Relaxed point defects in GeSi3 (P-4m2)

Each is one defect in a periodic cell, named by the atoms that it adds and removes. Nearby atoms may have rearranged, and its site needn't be the most stable one. Unless it was free, the lattice is the bulk crystal's, which may come from another functional.

One interstitial Sn atom (Ge12Si36Sn, charge +2), relaxed in r2SCAN:
49
Lattice="-3.8848 -7.7696 -5.4928 3.8848 -7.7696 5.4928 -7.7696 3.8848 5.4928" pbc="T T T"
Sn -3.907 -7.776 -5.277
Si -1.915 -9.734 -2.653
Si -5.836 -5.788 -2.658
Si -1.917 -5.808 -2.646
Si -5.795 -7.758 -1.376
Si -1.94 -7.773 -1.356
Si -1.927 -11.668 -1.334
Si -5.81 -3.861 -1.331
Si -1.929 -3.884 -1.318
Ge -3.883 -11.649 0.037
Ge 0.011 -11.644 0.041
Ge -3.874 -7.755 0.04
Ge -0.009 -7.783 0.043
Ge -7.749 -7.682 -0.012
Ge -7.672 -3.875 0.144
Ge -3.878 -3.882 0.068
Ge 0.011 -3.915 0.058
Si -3.852 -9.7 1.408
Si -0.024 -9.718 1.407
Si -0.027 -5.855 1.412
Si -3.881 -5.831 1.441
Si -7.766 -5.835 1.472
Si -3.887 -1.965 1.475
Si -7.771 -1.931 1.485
Si 0.012 -13.44 1.572
Si 0.008 -2.109 1.578
Si -5.777 -9.664 2.747
Si 1.893 -9.782 2.765
Si -1.936 -9.72 2.79
Si -5.812 -5.833 2.79
Si -1.944 -5.83 2.784
Si 1.889 -5.793 2.769
Si -1.962 -1.95 2.828
Si -5.823 -1.944 2.813
Si -5.647 -11.647 4.135
Si -5.844 -7.771 4.115
Si -1.948 -7.774 4.103
Si 1.75 -7.793 4.124
Si -5.866 -3.894 4.117
Si -1.925 -3.897 4.12
Si -5.83 -0.006 4.143
Ge -3.889 -7.867 5.474
Ge -3.891 -3.891 5.456
Ge -0.111 -7.78 5.616
Si -3.889 -5.918 6.858
Si 0.032 -5.806 6.928
Si -3.886 -1.869 6.855
Si -1.899 -5.869 8.259
Ge -3.876 -3.894 8.334

One interstitial Sn atom (Ge12Si36Sn), loosely relaxed in r2SCAN:
49
Lattice="-3.8848 -7.7696 -5.4928 3.8848 -7.7696 5.4928 -7.7696 3.8848 5.4928" pbc="T T T"
Si -5.885 -5.848 -2.703
Si -1.837 -5.81 -2.566
Si -1.998 -11.674 -1.474
Si -5.808 -7.797 -1.418
Si -1.936 -7.811 -1.374
Si -5.881 -3.893 -1.382
Si -1.94 -3.815 -1.368
Ge -3.882 -7.791 0.003
Ge -7.804 -3.91 0.025
Ge -3.902 -3.878 0.001
Si -3.885 -9.743 1.376
Si -0.012 -9.687 1.414
Si -7.753 -5.852 1.39
Si -3.852 -5.829 1.362
Si 0.015 -5.845 1.36
Si 0.016 -2.023 1.415
Si -7.774 -1.945 1.396
Si -3.879 -1.943 1.395
Si -0.076 -12.398 2.286
Si -5.822 -9.767 2.723
Si -1.959 -9.733 2.749
Si -9.692 -5.83 2.733
Si -5.788 -5.804 2.685
Si -1.918 -5.845 2.714
Si -5.81 -1.955 2.743
Si -1.936 -1.959 2.736
Si -5.762 -11.82 3.931
Si -5.783 -7.767 3.996
Si 1.924 -7.82 3.964
Si -1.93 -7.782 4.059
Si -5.822 -3.902 4.052
Si -1.942 -3.912 4.055
Si -5.817 -0.033 4.068
Ge -7.787 3.491 5.237
Ge -7.796 -7.548 5.322
Ge 0.041 -7.826 5.423
Ge -3.871 -7.774 5.458
Ge -7.745 -3.883 5.486
Ge -3.881 -3.911 5.456
Ge -0.009 -3.911 5.471
Ge -7.741 -0.02 5.507
Ge -3.875 -0.014 5.475
Sn -6.615 -9.901 5.898
Si 0.061 -5.895 6.798
Si -3.863 -5.85 6.83
Si -3.866 -1.969 6.853
Si -1.874 -5.958 8.107
Si -5.805 -5.848 8.157
Si -5.808 -1.964 8.19

One interstitial Sn atom (Ge12Si36Sn, charge -2), relaxed in r2SCAN:
49
Lattice="-3.8848 -7.7696 -5.4928 3.8848 -7.7696 5.4928 -7.7696 3.8848 5.4928" pbc="T T T"
Sn -3.672 -7.012 -4.313
Si -1.938 -9.724 -2.695
Si -5.759 -5.912 -2.726
Si -1.947 -11.697 -1.41
Si -5.823 -7.812 -1.375
Si -1.962 -7.761 -1.406
Si -5.81 -3.912 -1.427
Si -1.882 -3.848 -1.331
Ge -3.865 -11.692 0.027
Ge -7.759 -7.786 0.046
Ge -3.877 -7.789 0.032
Ge -0.014 -7.758 0.009
Ge -7.759 -3.892 0.045
Ge -3.879 -3.923 0.044
Ge 0.041 -3.943 0.104
Si -0.034 -9.736 1.327
Si -3.874 -9.733 1.418
Si -0.003 -5.888 1.429
Si -7.782 -5.844 1.44
Si -3.876 -1.971 1.434
Si -7.752 -1.941 1.432
Si -3.879 -5.861 1.45
Si -0.001 -1.972 1.477
Si 0.115 -12.261 2.287
Si -1.926 -9.727 2.742
Si 1.939 -5.839 2.745
Si -5.819 -9.721 2.753
Si -1.924 -5.877 2.784
Si -5.827 -5.84 2.775
Si -1.93 -1.99 2.791
Si -9.619 -1.891 2.845
Si -5.808 -1.92 2.773
Si -5.751 -11.678 4.019
Si 1.877 -7.801 3.962
Si -5.783 -7.789 4.093
Si -1.932 -7.817 4.107
Si -5.832 -3.882 4.094
Si -1.935 -3.93 4.103
Si -5.81 0.009 4.115
Ge -7.783 2.802 4.628
Ge -7.749 -7.8 5.442
Ge -3.858 -7.777 5.533
Ge 0.051 -7.831 5.48
Ge -3.883 -3.915 5.513
Si 0.105 -5.906 6.86
Si -3.853 -5.833 6.933
Si -3.886 -1.977 6.916
Si -5.853 -5.886 8.188
Si -1.827 -5.866 8.194

One interstitial Sn atom (Ge12Si36Sn, charge -1, atomic moments summing to 0.3 μB), loosely relaxed in r2SCAN:
49
Lattice="-3.8848 -7.7696 -5.4928 3.8848 -7.7696 5.4928 -7.7696 3.8848 5.4928" pbc="T T T"
Si -5.909 -5.849 -2.697
Si -1.868 -5.787 -2.616
Si -1.995 -11.668 -1.481
Si -5.807 -7.798 -1.415
Si -1.931 -7.78 -1.399
Si -5.89 -3.889 -1.383
Si -1.913 -3.821 -1.372
Ge -7.748 -7.782 0
Ge -3.868 -7.781 -0.008
Ge -7.808 -3.892 0.045
Ge -3.892 -3.874 -0.019
Si -3.897 -9.732 1.376
Si -0.026 -9.708 1.391
Si -7.74 -5.846 1.404
Si -3.841 -5.821 1.35
Si 0.021 -5.842 1.359
Si 0.032 -2.019 1.424
Si -7.756 -1.94 1.436
Si -3.851 -1.938 1.393
Si -0.123 -12.415 2.321
Si -5.826 -9.765 2.747
Si -1.966 -9.737 2.742
Si -9.683 -5.814 2.739
Si -5.766 -5.794 2.693
Si -1.913 -5.842 2.715
Si -1.916 -1.957 2.742
Si -5.772 -1.941 2.738
Si -5.757 -11.822 3.932
Si 1.908 -7.832 3.945
Si -5.794 -7.757 4.002
Si -5.81 -3.887 4.049
Si -1.946 -7.785 4.055
Si -1.932 -3.907 4.056
Si -5.798 -0.033 4.072
Ge -7.806 3.457 5.202
Ge -7.805 -7.595 5.333
Ge 0.034 -7.826 5.417
Ge -3.883 -7.791 5.47
Ge -7.744 -3.882 5.479
Ge -3.873 -3.91 5.465
Ge -0.001 -3.906 5.476
Ge -7.727 -0.01 5.516
Sn -6.677 -9.945 5.888
Si -3.868 -5.857 6.833
Si 0.051 -5.899 6.794
Si -3.861 -1.968 6.866
Si -1.876 -5.961 8.109
Si -5.823 -5.861 8.146
Si -5.809 -1.962 8.193

One interstitial Sn atom (Ge12Si36Sn, charge +1, atomic moments summing to 0.3 μB), relaxed in r2SCAN:
49
Lattice="-3.8848 -7.7696 -5.4928 3.8848 -7.7696 5.4928 -7.7696 3.8848 5.4928" pbc="T T T"
Sn -3.9 -7.776 -5.292
Si -1.916 -9.732 -2.654
Si -5.841 -5.785 -2.654
Si -1.919 -5.8 -2.646
Si -5.797 -7.757 -1.371
Si -1.934 -7.768 -1.361
Si -1.931 -11.667 -1.338
Si -5.808 -3.86 -1.327
Si -1.939 -3.884 -1.315
Ge -3.879 -11.657 0.05
Ge 0.015 -11.647 0.03
Ge -3.866 -7.757 0.041
Ge -7.755 -7.667 -0.007
Ge -0.005 -7.788 0.054
Ge -7.691 -3.855 0.137
Ge -3.878 -3.878 0.078
Ge 0.012 -3.914 0.052
Si -3.847 -9.697 1.411
Si -0.023 -9.737 1.414
Si -3.884 -5.832 1.447
Si -0.024 -5.846 1.413
Si -7.766 -5.822 1.468
Si -3.897 -1.963 1.487
Si -7.771 -1.91 1.495
Si 0.006 -13.439 1.57
Si 0.003 -2.105 1.574
Si -5.772 -9.659 2.745
Si 1.893 -9.791 2.766
Si -1.931 -9.729 2.785
Si -5.815 -5.827 2.797
Si -1.941 -5.831 2.784
Si 1.893 -5.798 2.77
Si -1.964 -1.958 2.836
Si -5.828 -1.939 2.828
Si -5.657 -11.64 4.115
Si -5.836 -7.764 4.109
Si -1.947 -7.782 4.088
Si 1.753 -7.798 4.109
Si -5.862 -3.887 4.121
Si -1.924 -3.905 4.13
Si -5.829 0.001 4.135
Ge -3.879 -7.87 5.459
Ge -3.89 -3.895 5.473
Ge -0.104 -7.785 5.609
Si -3.898 -5.946 6.862
Si 0.023 -5.82 6.931
Si -3.879 -1.862 6.863
Si -1.9 -5.862 8.26
Ge -3.872 -3.918 8.312
